Relaxed surfaces of Rh5Al4Mo31 (P4/mmm)

Miller indices refer to the conventional cell with roughly a = 3.1 Å, c = 62.0 Å. A slab's termination, or an adsorbate's site, needn't be the most stable one. Unless it was free, the lattice is the bulk crystal's, which may come from another functional.

A (001) slab with Mo31Rh2 beyond the crystal's formula (4 Al, 62 Mo and 7 Rh atoms), relaxed in r2SCAN:
73
Lattice="3.1272 0 0 0 3.1272 0 0 0 127.3338" pbc="T T F"
Rh 0 0 7.566
Mo 1.564 1.564 8.862
Mo 0 0 10.443
Mo 1.564 1.564 12.002
Mo 0 0 13.621
Mo 1.564 1.564 15.179
Mo 0 0 16.777
Mo 1.564 1.564 18.344
Mo 0 0 19.944
Mo 1.564 1.564 21.515
Mo 0 0 23.108
Mo 1.564 1.564 24.682
Mo 0 0 26.274
Mo 1.564 1.564 27.85
Mo 0 0 29.439
Mo 1.564 1.564 31.018
Mo 0 0 32.605
Mo 1.564 1.564 34.185
Mo 0 0 35.771
Mo 1.564 1.564 37.352
Mo 0 0 38.938
Mo 1.564 1.564 40.519
Mo 0 0 42.104
Mo 1.564 1.564 43.683
Mo 0 0 45.272
Mo 1.564 1.564 46.847
Mo 0 0 48.44
Mo 1.564 1.564 50.009
Mo 0 0 51.606
Mo 1.564 1.564 53.181
Mo 0 0 54.767
Mo 1.564 1.564 56.263
Rh 0 0 57.91
Al 1.564 1.564 59.342
Rh 0 0 60.789
Al 1.564 1.564 62.224
Rh 0 0 63.667
Al 1.564 1.564 65.11
Rh 0 0 66.545
Al 1.564 1.564 67.992
Rh 0 0 69.424
Mo 1.564 1.564 71.071
Mo 0 0 72.567
Mo 1.564 1.564 74.153
Mo 0 0 75.728
Mo 1.564 1.564 77.325
Mo 0 0 78.894
Mo 1.564 1.564 80.487
Mo 0 0 82.062
Mo 1.564 1.564 83.651
Mo 0 0 85.23
Mo 1.564 1.564 86.815
Mo 0 0 88.396
Mo 1.564 1.564 89.982
Mo 0 0 91.563
Mo 1.564 1.564 93.149
Mo 0 0 94.729
Mo 1.564 1.564 96.316
Mo 0 0 97.895
Mo 1.564 1.564 99.483
Mo 0 0 101.06
Mo 1.564 1.564 102.652
Mo 0 0 104.225
Mo 1.564 1.564 105.819
Mo 0 0 107.39
Mo 1.564 1.564 108.989
Mo 0 0 110.557
Mo 1.564 1.564 112.155
Mo 0 0 113.713
Mo 1.564 1.564 115.332
Mo 0 0 116.89
Mo 1.564 1.564 118.472
Rh 0 0 119.768

A (001) slab (8 Al, 62 Mo and 10 Rh atoms), relaxed in r2SCAN:
80
Lattice="3.1272 0 0 0 6.2545 0 0 0 76.7154" pbc="T T F"
Rh 0 0 7.513
Al 1.564 1.487 8.747
Al 1.564 4.768 8.747
Rh 0 3.127 10.032
Rh 0 0 10.276
Al 1.564 1.605 11.611
Al 1.564 4.65 11.611
Rh 0 3.127 13.041
Rh 0 0 13.062
Mo 1.564 1.557 14.7
Mo 1.564 4.697 14.7
Mo 0 0 16.198
Mo 0 3.127 16.192
Mo 1.564 1.564 17.782
Mo 1.564 4.691 17.782
Mo 0 0 19.357
Mo 0 3.127 19.356
Mo 1.564 1.564 20.954
Mo 1.564 4.691 20.954
Mo 0 0 22.523
Mo 0 3.127 22.523
Mo 1.564 1.564 24.116
Mo 1.564 4.691 24.116
Mo 0 0 25.691
Mo 0 3.127 25.691
Mo 1.564 1.564 27.28
Mo 1.564 4.691 27.28
Mo 0 0 28.859
Mo 0 3.127 28.859
Mo 1.564 1.564 30.443
Mo 1.564 4.691 30.443
Mo 0 0 32.025
Mo 0 3.127 32.025
Mo 1.564 1.564 33.609
Mo 1.564 4.691 33.609
Mo 0 0 35.192
Mo 0 3.127 35.192
Mo 1.564 1.564 36.775
Mo 1.564 4.691 36.775
Mo 0 0 38.358
Mo 0 3.127 38.358
Mo 1.564 1.564 39.94
Mo 1.564 4.691 39.94
Mo 0 0 41.524
Mo 0 3.127 41.524
Mo 1.564 1.564 43.106
Mo 1.564 4.691 43.106
Mo 0 0 44.691
Mo 0 3.127 44.69
Mo 1.564 1.564 46.272
Mo 1.564 4.691 46.272
Mo 0 0 47.857
Mo 0 3.127 47.856
Mo 1.564 1.564 49.435
Mo 1.564 4.691 49.435
Mo 0 0 51.024
Mo 0 3.127 51.025
Mo 1.564 1.564 52.599
Mo 1.564 4.691 52.599
Mo 0 0 54.192
Mo 0 3.127 54.192
Mo 1.564 1.563 55.762
Mo 1.564 4.691 55.762
Mo 0 0 57.36
Mo 0 3.127 57.359
Mo 1.564 1.563 58.934
Mo 1.564 4.691 58.934
Mo 0 0 60.524
Mo 0 3.127 60.517
Mo 1.564 1.57 62.015
Mo 1.564 4.684 62.015
Rh 0 0 63.674
Rh 0 3.127 63.653
Al 1.564 1.522 65.104
Al 1.564 4.732 65.104
Rh 0 3.127 66.439
Rh 0 0 66.684
Al 1.564 1.641 67.968
Al 1.564 4.614 67.968
Rh 0 3.127 69.203

A (001) slab with Mo23Rh2 beyond the crystal's formula (4 Al, 54 Mo and 7 Rh atoms), relaxed in r2SCAN:
65
Lattice="3.1272 0 0 0 3.1272 0 0 0 114.7246" pbc="T T F"
Rh 0 0 7.601
Mo 1.564 1.564 8.896
Mo 0 0 10.478
Mo 1.564 1.564 12.035
Mo 0 0 13.654
Mo 1.564 1.564 15.212
Mo 0 0 16.81
Mo 1.564 1.564 18.378
Mo 0 0 19.977
Mo 1.564 1.564 21.549
Mo 0 0 23.141
Mo 1.564 1.564 24.715
Mo 0 0 26.307
Mo 1.564 1.564 27.883
Mo 0 0 29.472
Mo 1.564 1.564 31.05
Mo 0 0 32.639
Mo 1.564 1.564 34.217
Mo 0 0 35.805
Mo 1.564 1.564 37.381
Mo 0 0 38.972
Mo 1.564 1.564 40.545
Mo 0 0 42.139
Mo 1.564 1.564 43.707
Mo 0 0 45.305
Mo 1.564 1.564 46.878
Mo 0 0 48.465
Mo 1.564 1.564 49.96
Rh 0 0 51.607
Al 1.564 1.564 53.038
Rh 0 0 54.485
Al 1.564 1.564 55.92
Rh 0 0 57.362
Al 1.564 1.564 58.805
Rh 0 0 60.239
Al 1.564 1.564 61.686
Rh 0 0 63.117
Mo 1.564 1.564 64.765
Mo 0 0 66.26
Mo 1.564 1.564 67.846
Mo 0 0 69.42
Mo 1.564 1.564 71.017
Mo 0 0 72.586
Mo 1.564 1.564 74.179
Mo 0 0 75.753
Mo 1.564 1.564 77.344
Mo 0 0 78.92
Mo 1.564 1.564 80.508
Mo 0 0 82.086
Mo 1.564 1.564 83.675
Mo 0 0 85.252
Mo 1.564 1.564 86.842
Mo 0 0 88.418
Mo 1.564 1.564 90.01
Mo 0 0 91.583
Mo 1.564 1.564 93.176
Mo 0 0 94.748
Mo 1.564 1.564 96.347
Mo 0 0 97.915
Mo 1.564 1.564 99.513
Mo 0 0 101.07
Mo 1.564 1.564 102.69
Mo 0 0 104.246
Mo 1.564 1.564 105.829
Rh 0 0 107.123

A (001) slab with Mo15Rh2 beyond the crystal's formula (4 Al, 46 Mo and 7 Rh atoms), relaxed in r2SCAN:
57
Lattice="3.1272 0 0 0 3.1272 0 0 0 102.057" pbc="T T F"
Rh 0 0 7.589
Mo 1.564 1.564 8.886
Mo 0 0 10.467
Mo 1.564 1.564 12.025
Mo 0 0 13.643
Mo 1.564 1.564 15.203
Mo 0 0 16.799
Mo 1.564 1.564 18.369
Mo 0 0 19.967
Mo 1.564 1.564 21.539
Mo 0 0 23.132
Mo 1.564 1.564 24.706
Mo 0 0 26.299
Mo 1.564 1.564 27.874
Mo 0 0 29.465
Mo 1.564 1.564 31.039
Mo 0 0 32.633
Mo 1.564 1.564 34.204
Mo 0 0 35.801
Mo 1.564 1.564 37.368
Mo 0 0 38.967
Mo 1.564 1.564 40.54
Mo 0 0 42.128
Mo 1.564 1.564 43.623
Rh 0 0 45.271
Al 1.564 1.564 46.703
Rh 0 0 48.15
Al 1.564 1.564 49.585
Rh 0 0 51.029
Al 1.564 1.564 52.472
Rh 0 0 53.907
Al 1.564 1.564 55.354
Rh 0 0 56.786
Mo 1.564 1.564 58.434
Mo 0 0 59.929
Mo 1.564 1.564 61.517
Mo 0 0 63.09
Mo 1.564 1.564 64.69
Mo 0 0 66.256
Mo 1.564 1.564 67.853
Mo 0 0 69.424
Mo 1.564 1.564 71.018
Mo 0 0 72.592
Mo 1.564 1.564 74.183
Mo 0 0 75.758
Mo 1.564 1.564 77.351
Mo 0 0 78.925
Mo 1.564 1.564 80.518
Mo 0 0 82.09
Mo 1.564 1.564 83.688
Mo 0 0 85.258
Mo 1.564 1.564 86.854
Mo 0 0 88.414
Mo 1.564 1.564 90.032
Mo 0 0 91.59
Mo 1.564 1.564 93.172
Rh 0 0 94.468

A (001) slab with Mo17Rh2 beyond the crystal's formula (4 Al, 48 Mo and 7 Rh atoms), relaxed in r2SCAN:
59
Lattice="3.1272 0 0 0 3.1272 0 0 0 105.2033" pbc="T T F"
Rh 1.564 1.564 7.581
Mo 0 0 8.875
Mo 1.564 1.564 10.458
Mo 0 0 12.014
Mo 1.564 1.564 13.635
Mo 0 0 15.192
Mo 1.564 1.564 16.792
Mo 0 0 18.358
Mo 1.564 1.564 19.959
Mo 0 0 21.529
Mo 1.564 1.564 23.124
Mo 0 0 24.697
Mo 1.564 1.564 26.291
Mo 0 0 27.867
Mo 1.564 1.564 29.456
Mo 0 0 31.034
Mo 1.564 1.564 32.62
Mo 0 0 34.204
Mo 1.564 1.564 35.784
Mo 0 0 37.373
Mo 1.564 1.564 38.946
Mo 0 0 40.541
Mo 1.564 1.564 42.118
Mo 0 0 43.702
Mo 1.564 1.564 45.199
Rh 0 0 46.845
Al 1.564 1.564 48.278
Rh 0 0 49.724
Al 1.564 1.564 51.159
Rh 0 0 52.602
Al 1.564 1.564 54.044
Rh 0 0 55.479
Al 1.564 1.564 56.925
Rh 0 0 58.358
Mo 1.564 1.564 60.004
Mo 0 0 61.501
Mo 1.564 1.564 63.086
Mo 0 0 64.663
Mo 1.564 1.564 66.257
Mo 0 0 67.83
Mo 1.564 1.564 69.419
Mo 0 0 70.999
Mo 1.564 1.564 72.583
Mo 0 0 74.169
Mo 1.564 1.564 75.747
Mo 0 0 77.337
Mo 1.564 1.564 78.913
Mo 0 0 80.507
Mo 1.564 1.564 82.079
Mo 0 0 83.674
Mo 1.564 1.564 85.244
Mo 0 0 86.845
Mo 1.564 1.564 88.411
Mo 0 0 90.011
Mo 1.564 1.564 91.568
Mo 0 0 93.189
Mo 1.564 1.564 94.746
Mo 0 0 96.328
Rh 1.564 1.564 97.622

A (001) slab with Mo19Rh2 beyond the crystal's formula (4 Al, 50 Mo and 7 Rh atoms), relaxed in r2SCAN:
61
Lattice="3.1272 0 0 0 3.1272 0 0 0 108.393" pbc="T T F"
Rh 0 0 7.588
Mo 1.564 1.564 8.882
Mo 0 0 10.464
Mo 1.564 1.564 12.022
Mo 0 0 13.641
Mo 1.564 1.564 15.2
Mo 0 0 16.797
Mo 1.564 1.564 18.366
Mo 0 0 19.964
Mo 1.564 1.564 21.537
Mo 0 0 23.13
Mo 1.564 1.564 24.703
Mo 0 0 26.296
Mo 1.564 1.564 27.872
Mo 0 0 29.463
Mo 1.564 1.564 31.04
Mo 0 0 32.629
Mo 1.564 1.564 34.205
Mo 0 0 35.798
Mo 1.564 1.564 37.37
Mo 0 0 38.966
Mo 1.564 1.564 40.534
Mo 0 0 42.132
Mo 1.564 1.564 43.706
Mo 0 0 45.294
Mo 1.564 1.564 46.789
Rh 0 0 48.438
Al 1.564 1.564 49.87
Rh 0 0 51.318
Al 1.564 1.564 52.753
Rh 0 0 54.197
Al 1.564 1.564 55.64
Rh 0 0 57.075
Al 1.564 1.564 58.523
Rh 0 0 59.955
Mo 1.564 1.564 61.604
Mo 0 0 63.099
Mo 1.564 1.564 64.687
Mo 0 0 66.261
Mo 1.564 1.564 67.859
Mo 0 0 69.427
Mo 1.564 1.564 71.023
Mo 0 0 72.595
Mo 1.564 1.564 74.188
Mo 0 0 75.764
Mo 1.564 1.564 77.353
Mo 0 0 78.93
Mo 1.564 1.564 80.521
Mo 0 0 82.097
Mo 1.564 1.564 83.69
Mo 0 0 85.263
Mo 1.564 1.564 86.856
Mo 0 0 88.429
Mo 1.564 1.564 90.027
Mo 0 0 91.596
Mo 1.564 1.564 93.193
Mo 0 0 94.752
Mo 1.564 1.564 96.371
Mo 0 0 97.929
Mo 1.564 1.564 99.511
Rh 0 0 100.805

A (001) slab with Al4Rh5 beyond the crystal's formula (8 Al, 31 Mo and 10 Rh atoms), relaxed in r2SCAN:
49
Lattice="3.1272 0 0 0 3.1272 0 0 0 88.2323" pbc="T T F"
Rh 0 0 7.448
Al 1.564 1.564 8.616
Rh 0 0 10.206
Al 1.564 1.564 11.581
Rh 0 0 13.064
Al 1.564 1.564 14.49
Rh 0 0 15.937
Al 1.564 1.564 17.38
Rh 0 0 18.814
Mo 1.564 1.564 20.46
Mo 0 0 21.956
Mo 1.564 1.564 23.542
Mo 0 0 25.116
Mo 1.564 1.564 26.713
Mo 0 0 28.281
Mo 1.564 1.564 29.874
Mo 0 0 31.448
Mo 1.564 1.564 33.038
Mo 0 0 34.616
Mo 1.564 1.564 36.201
Mo 0 0 37.783
Mo 1.564 1.564 39.367
Mo 0 0 40.95
Mo 1.564 1.564 42.534
Mo 0 0 44.116
Mo 1.564 1.564 45.699
Mo 0 0 47.283
Mo 1.564 1.564 48.865
Mo 0 0 50.45
Mo 1.564 1.564 52.031
Mo 0 0 53.616
Mo 1.564 1.564 55.194
Mo 0 0 56.784
Mo 1.564 1.564 58.358
Mo 0 0 59.951
Mo 1.564 1.564 61.52
Mo 0 0 63.116
Mo 1.564 1.564 64.69
Mo 0 0 66.277
Mo 1.564 1.564 67.772
Rh 0 0 69.418
Al 1.564 1.564 70.853
Rh 0 0 72.295
Al 1.564 1.564 73.742
Rh 0 0 75.169
Al 1.564 1.564 76.651
Rh 0 0 78.026
Al 1.564 1.564 79.616
Rh 0 0 80.784
